Relaxed structures from a DFT study of these cases:
- MoO2Cl2 adsorbed on a full inhibitor layer of acetylacetone (enol) (bound by Hacac → C5H7O2* + ½ H2; 2.4 per nm²) on bare Pt(111)
- the reaction MoO2Cl2 → MoO2Cl* + Cl* at a full inhibitor layer of acetylacetone (enol) (bound by Hacac → C5H7O2* + ½ H2; 2.4 per nm²) on bare Pt(111)
- the reaction [C5H6O2]H* + MoO2Cl2 → [C5H6O2]MoOCl2(OH)* at a full inhibitor layer of acetylacetone (enol) (bound by Hacac → C5H7O2* + ½ H2; 2.4 per nm²) on bare Pt(111)
- MoO2Cl2 adsorbed on a full inhibitor layer of acetylacetone (enol) (bound by Hacac → C5H7O2* + ½ H2; 2.4 per nm²), less one molecule per cell, on bare Pt(111)
- the reaction MoO2Cl2 → MoO2Cl* + Cl* at a full inhibitor layer of acetylacetone (enol) (bound by Hacac → C5H7O2* + ½ H2; 2.4 per nm²), less one molecule per cell, on bare Pt(111)

They can include metastable forms and reference structures, such as a clean host or a free molecule. Learned potentials proposed many of the starting structures, and made any amorphous part.

A slab (C20Cl2H28MoO10Pt100), relaxed in r2SCAN+rVV10 with the first 50 atoms held:
161
Lattice="13.878 0 0 -6.939 12.0187 0 0 0 27.5" pbc="T T F"
Pt 0 1.602 6
Pt 2.776 1.602 6
Pt 5.551 1.602 6
Pt 8.327 1.602 6
Pt 11.102 1.602 6
Pt -1.388 4.006 6
Pt 1.388 4.006 6
Pt 4.163 4.006 6
Pt 6.939 4.006 6
Pt 9.715 4.006 6
Pt -2.776 6.41 6
Pt 0 6.41 6
Pt 2.776 6.41 6
Pt 5.551 6.41 6
Pt 8.327 6.41 6
Pt -4.163 8.814 6
Pt -1.388 8.814 6
Pt 1.388 8.814 6
Pt 4.163 8.814 6
Pt 6.939 8.814 6
Pt -5.551 11.217 6
Pt -2.776 11.217 6
Pt 0 11.217 6
Pt 2.776 11.217 6
Pt 5.551 11.217 6
Pt 1.388 0.801 8.266
Pt 4.163 0.801 8.266
Pt 6.939 0.801 8.266
Pt 9.715 0.801 8.266
Pt 12.49 0.801 8.266
Pt 0 3.205 8.266
Pt 2.776 3.205 8.266
Pt 5.551 3.205 8.266
Pt 8.327 3.205 8.266
Pt 11.102 3.205 8.266
Pt -1.388 5.609 8.266
Pt 1.388 5.609 8.266
Pt 4.163 5.609 8.266
Pt 6.939 5.609 8.266
Pt 9.715 5.609 8.266
Pt -2.776 8.012 8.266
Pt 0 8.012 8.266
Pt 2.776 8.012 8.266
Pt 5.551 8.012 8.266
Pt 8.327 8.012 8.266
Pt -4.163 10.416 8.266
Pt -1.388 10.416 8.266
Pt 1.388 10.416 8.266
Pt 4.163 10.416 8.266
Pt 6.939 10.416 8.266
Pt 0.013 0 10.534
Pt -1.383 2.424 10.533
Pt 1.405 2.394 10.534
Pt 4.157 2.375 10.516
Pt 6.94 2.423 10.532
Pt 9.721 2.392 10.488
Pt -0.005 4.788 10.528
Pt 2.78 4.803 10.482
Pt 8.321 4.789 10.527
Pt -4.147 7.193 10.498
Pt -1.391 7.19 10.507
Pt 1.407 7.228 10.508
Pt 4.199 7.193 10.535
Pt 6.938 7.205 10.52
Pt -5.544 9.643 10.52
Pt -2.76 9.609 10.472
Pt 0.047 9.604 10.55
Pt 2.782 9.586 10.548
Pt 5.553 9.615 10.497
Pt -1.347 12 10.507
Pt 1.381 11.997 10.539
Pt 4.165 12.011 10.485
Pt 2.769 0.008 10.555
Pt -2.753 4.805 10.552
Pt 5.577 4.804 10.553
Pt 4.158 3.983 12.741
Pt 9.708 3.977 12.744
Pt 0.049 6.414 12.727
Pt 8.348 6.427 12.738
Pt -4.153 8.812 12.746
Pt -1.37 8.781 12.72
Pt -2.738 11.184 12.717
Pt -0.019 1.607 12.77
Pt 5.562 1.574 12.762
Pt 8.354 1.566 12.764
Pt 11.1 1.573 12.79
Pt 1.39 4.016 12.775
Pt 2.795 6.381 12.764
Pt 4.209 8.821 12.8
Pt 6.96 8.812 12.762
Pt 2.822 11.214 12.787
Pt 5.564 11.215 12.78
Pt 2.788 1.62 12.929
Pt -2.781 6.424 12.889
Pt 5.544 6.416 12.923
Pt -5.535 11.209 12.941
Pt -0.001 11.194 12.936
Pt -1.402 3.981 12.974
Pt 6.951 3.97 12.951
Pt 1.459 8.79 12.982
H 4.011 11.519 14.942
C 2.67 1.691 15.027
C 5.41 6.232 15.005
C -2.879 6.439 14.987
C -0.262 10.84 14.978
C 6.763 4.098 15.103
C -1.746 4.174 15.099
H 4.527 5.61 15.141
H -1.063 10.103 15.064
C -5.449 11.456 15.082
H 1.736 2.202 15.248
H 5.833 3.54 15.21
H 11.139 3.739 15.208
H 10.059 5.945 15.198
H 0.347 8.261 15.22
C 1.257 8.856 15.153
H -6.394 11.972 15.244
C 2.668 0.278 15.283
H 7.165 1.513 15.328
C 6.621 5.53 15.323
C -1.739 5.62 15.271
H 1.975 6.153 15.314
H 12.555 1.452 15.398
H 3.54 2.197 15.439
H -2.817 7.451 15.377
C 1.025 10.289 15.39
H 5.329 7.214 15.467
H 6.383 9.771 15.465
H -0.517 11.762 15.489
C 7.929 3.457 15.73
O -0.658 6.197 15.717
C -5.387 10.113 15.689
O -3.17 11.751 15.712
H 8.887 1.557 15.799
C -0.686 3.444 15.818
O 7.61 6.192 15.845
C 2.373 8.216 15.818
H -3.39 10.74 15.83
O 4.471 11.368 15.8
H 0.012 5.429 15.888
C 7.904 1.995 15.964
H 8.345 5.482 16.036
O -4.288 9.587 15.953
O 1.871 11.026 15.952
O 0.382 4.006 16.123
O 8.898 4.136 16.127
H 7.349 8.372 16.073
C 7.225 9.45 16.081
C -0.97 2.052 16.242
C 2.286 6.77 16.161
O 3.383 8.835 16.254
H 3.228 6.423 16.573
H -0.097 1.599 16.709
H 1.525 6.688 16.947
H 7.653 1.819 17.017
H 12.084 2.063 16.965
H 7.008 9.756 17.112
Mo 3.563 10.645 17.287
O 4.866 10.031 18.128
Cl 10.224 0.662 18.327
Cl 1.819 9.738 18.583

A slab (C20Cl2H28MoO10Pt100), relaxed in r2SCAN+rVV10 with the first 50 atoms held:
161
Lattice="13.878 0 0 -6.939 12.0187 0 0 0 27.5" pbc="T T F"
Pt 0 1.602 6
Pt 2.776 1.602 6
Pt 5.551 1.602 6
Pt 8.327 1.602 6
Pt 11.102 1.602 6
Pt -1.388 4.006 6
Pt 1.388 4.006 6
Pt 4.163 4.006 6
Pt 6.939 4.006 6
Pt 9.715 4.006 6
Pt -2.776 6.41 6
Pt 0 6.41 6
Pt 2.776 6.41 6
Pt 5.551 6.41 6
Pt 8.327 6.41 6
Pt -4.163 8.814 6
Pt -1.388 8.814 6
Pt 1.388 8.814 6
Pt 4.163 8.814 6
Pt 6.939 8.814 6
Pt -5.551 11.217 6
Pt -2.776 11.217 6
Pt 0 11.217 6
Pt 2.776 11.217 6
Pt 5.551 11.217 6
Pt 1.388 0.801 8.266
Pt 4.163 0.801 8.266
Pt 6.939 0.801 8.266
Pt 9.715 0.801 8.266
Pt 12.49 0.801 8.266
Pt 0 3.205 8.266
Pt 2.776 3.205 8.266
Pt 5.551 3.205 8.266
Pt 8.327 3.205 8.266
Pt 11.102 3.205 8.266
Pt -1.388 5.609 8.266
Pt 1.388 5.609 8.266
Pt 4.163 5.609 8.266
Pt 6.939 5.609 8.266
Pt 9.715 5.609 8.266
Pt -2.776 8.012 8.266
Pt 0 8.012 8.266
Pt 2.776 8.012 8.266
Pt 5.551 8.012 8.266
Pt 8.327 8.012 8.266
Pt -4.163 10.416 8.266
Pt -1.388 10.416 8.266
Pt 1.388 10.416 8.266
Pt 4.163 10.416 8.266
Pt 6.939 10.416 8.266
Pt 0.016 0 10.535
Pt -1.383 2.422 10.533
Pt 1.405 2.394 10.534
Pt 4.157 2.375 10.517
Pt 6.939 2.424 10.534
Pt 9.718 2.392 10.491
Pt -0.007 4.787 10.529
Pt 2.778 4.804 10.481
Pt 8.318 4.788 10.529
Pt -4.146 7.192 10.499
Pt -1.393 7.187 10.509
Pt 1.405 7.227 10.508
Pt 4.197 7.194 10.533
Pt 6.939 7.207 10.517
Pt -5.541 9.643 10.519
Pt -2.758 9.608 10.473
Pt 0.046 9.603 10.549
Pt 2.78 9.588 10.545
Pt 5.553 9.616 10.495
Pt -1.347 12 10.506
Pt 1.38 12.002 10.538
Pt 4.166 12.013 10.484
Pt 2.77 0.008 10.555
Pt -2.757 4.802 10.553
Pt 5.574 4.807 10.551
Pt 4.153 3.987 12.74
Pt 9.701 3.975 12.748
Pt 0.047 6.412 12.729
Pt 8.347 6.427 12.736
Pt -4.151 8.811 12.747
Pt -1.37 8.778 12.721
Pt -2.736 11.183 12.717
Pt -0.018 1.607 12.77
Pt 5.561 1.571 12.765
Pt 8.35 1.569 12.776
Pt 11.097 1.574 12.79
Pt 1.389 4.016 12.775
Pt 2.795 6.38 12.765
Pt 4.209 8.826 12.795
Pt 6.963 8.817 12.76
Pt 2.82 11.218 12.779
Pt 5.566 11.217 12.779
Pt 2.788 1.62 12.928
Pt -2.783 6.42 12.893
Pt 5.547 6.427 12.913
Pt -5.53 11.208 12.944
Pt 0.001 11.191 12.929
Pt -1.403 3.978 12.973
Pt 6.937 3.966 12.953
Pt 1.462 8.785 12.979
H 4.049 11.529 14.931
C 2.67 1.691 15.026
C 5.441 6.302 15.002
C -2.894 6.41 14.992
C -0.237 10.823 14.97
C 6.683 4.111 15.095
C -1.739 4.158 15.101
H -1.04 10.089 15.066
C -5.431 11.447 15.086
H 1.733 2.196 15.246
H 5.714 3.621 15.191
H 11.15 3.711 15.213
H 4.535 5.723 15.162
H 10.052 5.898 15.193
H 0.366 8.245 15.226
C 1.277 8.838 15.156
C 2.68 0.279 15.283
C 6.624 5.547 15.302
C -1.743 5.604 15.273
H 2.005 6.136 15.336
H -6.38 11.955 15.254
H 12.608 1.436 15.391
H 3.536 2.204 15.437
H 5.411 7.293 15.448
H -2.85 7.419 15.391
C 1.052 10.273 15.368
H 6.426 9.716 15.458
H -0.478 11.749 15.477
H 8.439 1.374 15.647
H 6.672 1.597 15.688
O -0.665 6.192 15.713
C -5.354 10.106 15.696
O -3.151 11.761 15.707
C -0.668 3.438 15.814
C 7.79 3.404 15.753
O 7.658 6.157 15.804
C 2.389 8.204 15.832
H -3.363 10.748 15.828
O 4.516 11.346 15.778
H 0.012 5.426 15.881
O 1.914 11.019 15.897
H 8.352 5.406 15.988
O -4.25 9.59 15.957
C 7.623 1.965 16.067
O 0.395 4.013 16.116
O 8.819 4.015 16.105
H 7.411 8.356 16.122
C 7.265 9.432 16.095
C -0.932 2.042 16.237
C 2.296 6.76 16.186
O 3.398 8.824 16.27
H 3.229 6.419 16.623
H -0.053 1.605 16.708
H 12.117 2.039 16.954
H 1.517 6.683 16.953
H 7.026 9.768 17.111
H 7.677 1.836 17.152
Mo 3.579 10.659 17.264
O 4.869 10.054 18.131
Cl 10.228 0.704 18.243
Cl 1.811 9.799 18.561

A slab (C15Cl2H21MoO8Pt100), relaxed in r2SCAN+rVV10 with the first 50 atoms held:
147
Lattice="13.878 0 0 -6.939 12.0187 0 0 0 25" pbc="T T F"
Pt 0 1.602 6
Pt 2.776 1.602 6
Pt 5.551 1.602 6
Pt 8.327 1.602 6
Pt 11.102 1.602 6
Pt -1.388 4.006 6
Pt 1.388 4.006 6
Pt 4.163 4.006 6
Pt 6.939 4.006 6
Pt 9.715 4.006 6
Pt -2.776 6.41 6
Pt 0 6.41 6
Pt 2.776 6.41 6
Pt 5.551 6.41 6
Pt 8.327 6.41 6
Pt -4.163 8.814 6
Pt -1.388 8.814 6
Pt 1.388 8.814 6
Pt 4.163 8.814 6
Pt 6.939 8.814 6
Pt -5.551 11.217 6
Pt -2.776 11.217 6
Pt 0 11.217 6
Pt 2.776 11.217 6
Pt 5.551 11.217 6
Pt 1.388 0.801 8.266
Pt 4.163 0.801 8.266
Pt 6.939 0.801 8.266
Pt 9.715 0.801 8.266
Pt 12.49 0.801 8.266
Pt 0 3.205 8.266
Pt 2.776 3.205 8.266
Pt 5.551 3.205 8.266
Pt 8.327 3.205 8.266
Pt 11.102 3.205 8.266
Pt -1.388 5.609 8.266
Pt 1.388 5.609 8.266
Pt 4.163 5.609 8.266
Pt 6.939 5.609 8.266
Pt 9.715 5.609 8.266
Pt -2.776 8.012 8.266
Pt 0 8.012 8.266
Pt 2.776 8.012 8.266
Pt 5.551 8.012 8.266
Pt 8.327 8.012 8.266
Pt -4.163 10.416 8.266
Pt -1.388 10.416 8.266
Pt 1.388 10.416 8.266
Pt 4.163 10.416 8.266
Pt 6.939 10.416 8.266
Pt 0.015 0 10.529
Pt -1.375 2.426 10.519
Pt 1.41 2.392 10.54
Pt 4.154 2.366 10.521
Pt 6.942 2.406 10.532
Pt 9.715 2.393 10.497
Pt -2.755 4.809 10.543
Pt -0.007 4.786 10.538
Pt 2.773 4.796 10.489
Pt 5.557 4.788 10.525
Pt 8.312 4.796 10.504
Pt -4.149 7.192 10.513
Pt -1.396 7.191 10.516
Pt 1.394 7.228 10.511
Pt 4.19 7.186 10.523
Pt 6.944 7.206 10.504
Pt -5.535 9.646 10.524
Pt -2.76 9.609 10.48
Pt 2.772 9.594 10.532
Pt 5.557 9.612 10.49
Pt -1.352 12 10.525
Pt 4.171 12.009 10.472
Pt 2.769 0.004 10.563
Pt 8.32 0.012 10.574
Pt 0.039 9.616 10.552
Pt 9.696 4.017 12.717
Pt 0.031 6.398 12.739
Pt -1.385 8.783 12.74
Pt -2.747 11.175 12.74
Pt -0.013 1.603 12.77
Pt 5.542 1.581 12.776
Pt 8.348 1.573 12.85
Pt 11.121 1.565 12.75
Pt 1.381 3.999 12.791
Pt 4.15 3.978 12.767
Pt 2.776 6.366 12.765
Pt 5.535 6.407 12.834
Pt 8.335 6.416 12.768
Pt -4.16 8.804 12.763
Pt 4.205 8.811 12.776
Pt 6.96 8.806 12.754
Pt 2.841 11.202 12.755
Pt 5.56 11.206 12.779
Pt 2.783 1.605 12.946
Pt 6.93 3.992 12.883
Pt -2.787 6.43 12.915
Pt -5.548 11.199 12.943
Pt -0.009 11.183 12.94
Pt -1.421 3.969 12.97
Pt 1.43 8.772 12.951
C -2.869 6.415 15.017
C -0.091 10.946 15.029
C 2.73 1.613 15.051
H 10.95 3.723 15.119
C -1.898 4.08 15.081
C 1.273 8.81 15.104
C -5.553 11.474 15.085
H 0.487 0.058 15.197
Cl 8.428 2.019 15.218
Cl 5.724 6.168 15.244
H -0.968 10.331 15.22
C 2.623 0.199 15.292
H 1.834 2.178 15.305
C -1.786 5.513 15.291
H 10.028 6.008 15.262
H 2.012 6.128 15.328
H 0.344 8.261 15.251
C 1.147 10.249 15.278
H 12.09 1.322 15.356
H 3.647 2.049 15.445
Mo 7.038 4.091 15.375
H -2.712 7.418 15.408
H 6.116 9.978 15.43
H -0.144 11.93 15.486
C 2.453 8.181 15.743
C -5.627 10.135 15.705
O 2.179 10.938 15.677
O -3.26 11.576 15.706
C -0.941 3.237 15.819
O -0.668 6 15.763
H 2.936 10.254 15.809
H -3.567 10.596 15.837
H -0.062 5.193 15.929
H 6.926 8.493 16.018
O 3.463 8.852 16.006
O -4.589 9.518 15.998
C 6.913 9.581 16.062
C 12.486 1.87 16.219
O 0.163 3.682 16.172
C 2.359 6.752 16.159
O 5.894 3.293 16.34
O 8.297 4.83 16.254
H 3.32 6.395 16.516
H -0.578 1.325 16.693
H 11.658 1.975 16.928
H 1.613 6.676 16.957
H 6.705 9.87 17.099

A slab (C15Cl2H21MoO8Pt100), relaxed in r2SCAN+rVV10 with the first 50 atoms held:
147
Lattice="13.878 0 0 -6.939 12.0187 0 0 0 25" pbc="T T F"
Pt 0 1.602 6
Pt 2.776 1.602 6
Pt 5.551 1.602 6
Pt 8.327 1.602 6
Pt 11.102 1.602 6
Pt -1.388 4.006 6
Pt 1.388 4.006 6
Pt 4.163 4.006 6
Pt 6.939 4.006 6
Pt 9.715 4.006 6
Pt -2.776 6.41 6
Pt 0 6.41 6
Pt 2.776 6.41 6
Pt 5.551 6.41 6
Pt 8.327 6.41 6
Pt -4.163 8.814 6
Pt -1.388 8.814 6
Pt 1.388 8.814 6
Pt 4.163 8.814 6
Pt 6.939 8.814 6
Pt -5.551 11.217 6
Pt -2.776 11.217 6
Pt 0 11.217 6
Pt 2.776 11.217 6
Pt 5.551 11.217 6
Pt 1.388 0.801 8.266
Pt 4.163 0.801 8.266
Pt 6.939 0.801 8.266
Pt 9.715 0.801 8.266
Pt 12.49 0.801 8.266
Pt 0 3.205 8.266
Pt 2.776 3.205 8.266
Pt 5.551 3.205 8.266
Pt 8.327 3.205 8.266
Pt 11.102 3.205 8.266
Pt -1.388 5.609 8.266
Pt 1.388 5.609 8.266
Pt 4.163 5.609 8.266
Pt 6.939 5.609 8.266
Pt 9.715 5.609 8.266
Pt -2.776 8.012 8.266
Pt 0 8.012 8.266
Pt 2.776 8.012 8.266
Pt 5.551 8.012 8.266
Pt 8.327 8.012 8.266
Pt -4.163 10.416 8.266
Pt -1.388 10.416 8.266
Pt 1.388 10.416 8.266
Pt 4.163 10.416 8.266
Pt 6.939 10.416 8.266
Pt -1.373 2.422 10.521
Pt 1.412 2.389 10.537
Pt 4.155 2.362 10.521
Pt 6.941 2.394 10.523
Pt 9.715 2.389 10.507
Pt -2.754 4.803 10.546
Pt -0.006 4.784 10.535
Pt 2.774 4.798 10.485
Pt 5.562 4.788 10.518
Pt 8.319 4.795 10.505
Pt -4.145 7.19 10.511
Pt -1.389 7.19 10.51
Pt 1.403 7.228 10.513
Pt 4.204 7.18 10.543
Pt 6.946 7.202 10.515
Pt -5.533 9.641 10.523
Pt -2.754 9.605 10.481
Pt 2.785 9.588 10.533
Pt 5.561 9.608 10.491
Pt -6.921 12.016 10.529
Pt -1.347 11.989 10.521
Pt 4.177 12.009 10.473
Pt 8.33 0.009 10.574
Pt 0.051 9.613 10.553
Pt -4.166 12.017 10.562
Pt 4.151 3.978 12.747
Pt 9.693 4.001 12.737
Pt 0.044 6.395 12.738
Pt -1.369 8.78 12.74
Pt -2.734 11.174 12.74
Pt -0.006 1.598 12.772
Pt 5.556 1.571 12.776
Pt 11.132 1.554 12.761
Pt 1.387 3.994 12.786
Pt 6.922 4.02 12.822
Pt 2.787 6.364 12.77
Pt 8.355 6.421 12.764
Pt -4.142 8.802 12.76
Pt 4.22 8.802 12.786
Pt 6.972 8.799 12.756
Pt 2.867 11.176 12.761
Pt 5.575 11.198 12.782
Pt 8.382 1.503 12.857
Pt 2.786 1.601 12.94
Pt -2.765 6.423 12.902
Pt 5.55 6.399 12.887
Pt -5.54 11.193 12.941
Pt 0 11.17 12.945
Pt -1.419 3.962 12.968
Pt 1.443 8.769 12.96
C 2.726 1.575 15.043
O 8.307 1.798 14.997
C -2.772 6.44 15
C -0.07 10.985 15.037
Mo 7.303 3.233 15.111
H 10.965 3.745 15.112
C -1.874 4.073 15.084
C 1.302 8.85 15.109
C -5.559 11.439 15.085
H 0.481 0.023 15.2
Cl 5.803 6.075 15.19
H -0.95 10.379 15.243
C 2.618 0.16 15.287
H 12.034 1.317 15.334
H 1.827 2.136 15.3
C -1.722 5.5 15.294
H 10.113 6.076 15.257
H 1.962 6.192 15.323
H 0.377 8.295 15.267
C 1.168 10.292 15.294
H 3.641 2.011 15.438
H -2.575 7.439 15.38
H 6.097 10.007 15.481
H -0.111 11.979 15.476
C 2.491 8.227 15.735
C -5.634 10.095 15.692
O 2.193 10.98 15.7
O -3.267 11.535 15.701
O 5.852 2.753 15.824
C -0.948 3.201 15.825
O -0.598 5.955 15.781
H 2.951 10.293 15.84
H -3.579 10.553 15.832
H 6.888 8.45 15.858
H -0.017 5.13 15.96
O 3.485 8.912 16.022
O -4.593 9.481 15.988
C 6.908 9.527 16.03
C 2.433 6.786 16.111
C 12.44 1.843 16.206
O 0.161 3.617 16.197
H 3.431 6.411 16.321
Cl 8.533 4.495 16.575
H -0.645 1.268 16.679
H 11.609 1.963 16.911
H 1.808 6.699 17.007
H 6.748 9.684 17.103

A slab (C15Cl2H21MoO8Pt100), relaxed in r2SCAN+rVV10 with the first 50 atoms held:
147
Lattice="13.878 0 0 -6.939 12.0187 0 0 0 25" pbc="T T F"
Pt 0 1.602 6
Pt 2.776 1.602 6
Pt 5.551 1.602 6
Pt 8.327 1.602 6
Pt 11.102 1.602 6
Pt -1.388 4.006 6
Pt 1.388 4.006 6
Pt 4.163 4.006 6
Pt 6.939 4.006 6
Pt 9.715 4.006 6
Pt -2.776 6.41 6
Pt 0 6.41 6
Pt 2.776 6.41 6
Pt 5.551 6.41 6
Pt 8.327 6.41 6
Pt -4.163 8.814 6
Pt -1.388 8.814 6
Pt 1.388 8.814 6
Pt 4.163 8.814 6
Pt 6.939 8.814 6
Pt -5.551 11.217 6
Pt -2.776 11.217 6
Pt 0 11.217 6
Pt 2.776 11.217 6
Pt 5.551 11.217 6
Pt 1.388 0.801 8.266
Pt 4.163 0.801 8.266
Pt 6.939 0.801 8.266
Pt 9.715 0.801 8.266
Pt 12.49 0.801 8.266
Pt 0 3.205 8.266
Pt 2.776 3.205 8.266
Pt 5.551 3.205 8.266
Pt 8.327 3.205 8.266
Pt 11.102 3.205 8.266
Pt -1.388 5.609 8.266
Pt 1.388 5.609 8.266
Pt 4.163 5.609 8.266
Pt 6.939 5.609 8.266
Pt 9.715 5.609 8.266
Pt -2.776 8.012 8.266
Pt 0 8.012 8.266
Pt 2.776 8.012 8.266
Pt 5.551 8.012 8.266
Pt 8.327 8.012 8.266
Pt -4.163 10.416 8.266
Pt -1.388 10.416 8.266
Pt 1.388 10.416 8.266
Pt 4.163 10.416 8.266
Pt 6.939 10.416 8.266
Pt 0.016 0.003 10.533
Pt 8.326 0.003 10.546
Pt 11.11 0.002 10.476
Pt -1.38 2.424 10.527
Pt 1.414 2.391 10.538
Pt 4.162 2.365 10.525
Pt 6.939 2.397 10.513
Pt 9.71 2.397 10.502
Pt -0.009 4.786 10.533
Pt 2.778 4.799 10.486
Pt 5.563 4.802 10.527
Pt 8.327 4.798 10.502
Pt -4.147 7.193 10.514
Pt -1.399 7.19 10.518
Pt 1.392 7.232 10.51
Pt 4.186 7.197 10.519
Pt 6.943 7.206 10.512
Pt -5.539 9.645 10.521
Pt -2.759 9.609 10.481
Pt 2.771 9.602 10.539
Pt 5.554 9.618 10.49
Pt -1.35 11.998 10.526
Pt 2.773 0.001 10.563
Pt -2.758 4.8 10.56
Pt 0.038 9.618 10.558
Pt 0.034 6.402 12.736
Pt -1.38 8.79 12.741
Pt 6.957 8.816 12.75
Pt -2.73 11.18 12.742
Pt -0.018 1.613 12.768
Pt 5.56 1.581 12.796
Pt 11.096 1.585 12.775
Pt 1.39 4.005 12.78
Pt 4.167 3.982 12.754
Pt 6.927 3.994 12.833
Pt 9.684 3.996 12.768
Pt 2.783 6.378 12.757
Pt 8.329 6.421 12.761
Pt -4.155 8.81 12.759
Pt 4.198 8.828 12.767
Pt 2.818 11.246 12.758
Pt 5.55 11.222 12.776
Pt 2.793 1.609 12.936
Pt 8.334 1.614 12.861
Pt -2.796 6.422 12.918
Pt 5.551 6.393 12.85
Pt -5.545 11.206 12.942
Pt 0.018 11.214 12.943
Pt -1.419 3.982 12.973
Pt 1.43 8.781 12.958
C 2.751 1.607 15.041
C -2.934 6.394 15.021
C -0.014 11 15.031
C -1.797 4.128 15.094
Cl 5.495 6.385 15.143
C 1.267 8.798 15.108
C -5.519 11.453 15.083
H 0.513 0.021 15.21
Mo 7.646 3.315 15.151
H 11.088 3.689 15.182
H 9.989 5.918 15.24
H 0.32 8.28 15.25
H -0.92 10.437 15.245
C 2.652 0.191 15.283
H 1.857 2.173 15.297
C -1.79 5.572 15.286
C 1.194 10.243 15.278
H 12.39 1.398 15.438
H 3.669 2.045 15.43
H 1.985 6.088 15.366
H -2.851 7.403 15.416
H 6.172 9.939 15.453
H -0.005 11.985 15.491
O -0.703 6.142 15.734
C -5.57 10.109 15.697
O 2.251 10.883 15.671
O -3.225 11.577 15.691
C -0.749 3.379 15.811
C 2.418 8.142 15.781
H 2.977 10.155 15.834
H -3.529 10.59 15.828
Cl 9.269 1.852 15.907
O 6.209 2.798 15.887
O 8.179 4.763 15.854
H -0.033 5.379 15.891
H 7.004 8.435 15.942
O -4.517 9.514 15.99
C 6.987 9.52 16.046
O 0.324 3.92 16.123
O 3.432 8.795 16.071
C 2.291 6.72 16.207
C -1.06 1.988 16.254
H 3.234 6.363 16.608
H -0.17 1.519 16.668
H 12.048 2.045 17.032
H 1.508 6.66 16.969
H 6.798 9.746 17.103

A slab (C15Cl2H21MoO8Pt100), relaxed in r2SCAN+rVV10 with the first 50 atoms held:
147
Lattice="13.878 0 0 -6.939 12.0187 0 0 0 25" pbc="T T F"
Pt 0 1.602 6
Pt 2.776 1.602 6
Pt 5.551 1.602 6
Pt 8.327 1.602 6
Pt 11.102 1.602 6
Pt -1.388 4.006 6
Pt 1.388 4.006 6
Pt 4.163 4.006 6
Pt 6.939 4.006 6
Pt 9.715 4.006 6
Pt -2.776 6.41 6
Pt 0 6.41 6
Pt 2.776 6.41 6
Pt 5.551 6.41 6
Pt 8.327 6.41 6
Pt -4.163 8.814 6
Pt -1.388 8.814 6
Pt 1.388 8.814 6
Pt 4.163 8.814 6
Pt 6.939 8.814 6
Pt -5.551 11.217 6
Pt -2.776 11.217 6
Pt 0 11.217 6
Pt 2.776 11.217 6
Pt 5.551 11.217 6
Pt 1.388 0.801 8.266
Pt 4.163 0.801 8.266
Pt 6.939 0.801 8.266
Pt 9.715 0.801 8.266
Pt 12.49 0.801 8.266
Pt 0 3.205 8.266
Pt 2.776 3.205 8.266
Pt 5.551 3.205 8.266
Pt 8.327 3.205 8.266
Pt 11.102 3.205 8.266
Pt -1.388 5.609 8.266
Pt 1.388 5.609 8.266
Pt 4.163 5.609 8.266
Pt 6.939 5.609 8.266
Pt 9.715 5.609 8.266
Pt -2.776 8.012 8.266
Pt 0 8.012 8.266
Pt 2.776 8.012 8.266
Pt 5.551 8.012 8.266
Pt 8.327 8.012 8.266
Pt -4.163 10.416 8.266
Pt -1.388 10.416 8.266
Pt 1.388 10.416 8.266
Pt 4.163 10.416 8.266
Pt 6.939 10.416 8.266
Pt 0.024 0 10.533
Pt 8.323 0.001 10.541
Pt 11.114 0.007 10.473
Pt -1.38 2.427 10.526
Pt 1.411 2.387 10.535
Pt 6.941 2.388 10.509
Pt 9.713 2.401 10.503
Pt -0.016 4.794 10.532
Pt 2.775 4.804 10.495
Pt 5.561 4.79 10.505
Pt 8.336 4.801 10.498
Pt -4.148 7.199 10.513
Pt -1.4 7.195 10.519
Pt 1.405 7.222 10.548
Pt 4.175 7.206 10.502
Pt 6.933 7.2 10.519
Pt -5.532 9.64 10.515
Pt -2.756 9.611 10.484
Pt 2.761 9.608 10.54
Pt 5.557 9.623 10.487
Pt -1.358 12 10.519
Pt 2.779 0.005 10.559
Pt 4.154 2.395 10.562
Pt -2.761 4.807 10.565
Pt 0.034 9.612 10.562
Pt -2.734 11.173 12.747
Pt 5.58 1.538 12.799
Pt -0.028 1.609 12.772
Pt 11.096 1.593 12.786
Pt 4.175 3.889 12.757
Pt 1.36 3.992 12.754
Pt 6.947 3.991 12.79
Pt 9.683 3.993 12.786
Pt -0.019 6.41 12.759
Pt 2.711 6.439 12.757
Pt 8.363 6.428 12.779
Pt 5.656 6.462 12.77
Pt -4.146 8.814 12.765
Pt -1.393 8.796 12.76
Pt 4.202 8.848 12.752
Pt 6.974 8.84 12.757
Pt 5.548 11.234 12.78
Pt 2.827 11.259 12.751
Pt 8.345 1.612 12.86
Pt -2.802 6.422 12.934
Pt -5.556 11.198 12.941
Pt 0.018 11.221 12.941
Pt 2.769 1.564 12.953
Pt -1.43 3.983 12.976
Pt 1.397 8.819 12.984
Cl 4.278 5.543 14.574
C -2.982 6.372 15.036
C 0.003 11.095 15.041
C 2.714 1.529 15.054
Mo 7.556 3.352 15.139
C -1.804 4.127 15.102
C 1.231 8.877 15.14
C -5.561 11.378 15.098
H 11.089 3.669 15.179
H 9.945 5.88 15.235
H -6.472 11.959 15.222
C 2.608 0.113 15.303
H 1.822 2.099 15.311
C -1.827 5.568 15.309
H 0.269 8.395 15.302
C 1.2 10.324 15.265
H -0.911 10.559 15.286
H 12.384 1.413 15.432
H 3.634 1.961 15.446
H -2.926 7.38 15.439
H 6.13 9.835 15.411
H 6.98 0.077 15.464
O 2.29 10.959 15.595
H 1.813 6.167 15.716
C -5.611 10.021 15.679
H 3.013 10.245 15.712
O -3.269 11.499 15.713
O 6.111 2.729 15.778
C -0.748 3.391 15.815
O 7.858 4.877 15.821
O -0.76 6.156 15.783
C 2.362 8.219 15.838
H -3.566 10.512 15.835
H -0.079 5.403 15.937
H 6.982 8.328 15.871
Cl 9.234 2.034 16.031
O 3.447 8.802 15.98
O -4.56 9.423 15.971
C 6.943 9.41 16.001
O 0.315 3.946 16.141
C -1.041 1.991 16.243
C 2.125 6.891 16.471
H -0.138 1.516 16.622
H 12.096 2.037 17.049
H 3.027 6.541 16.964
H 6.742 9.608 17.062
H 1.309 6.986 17.193
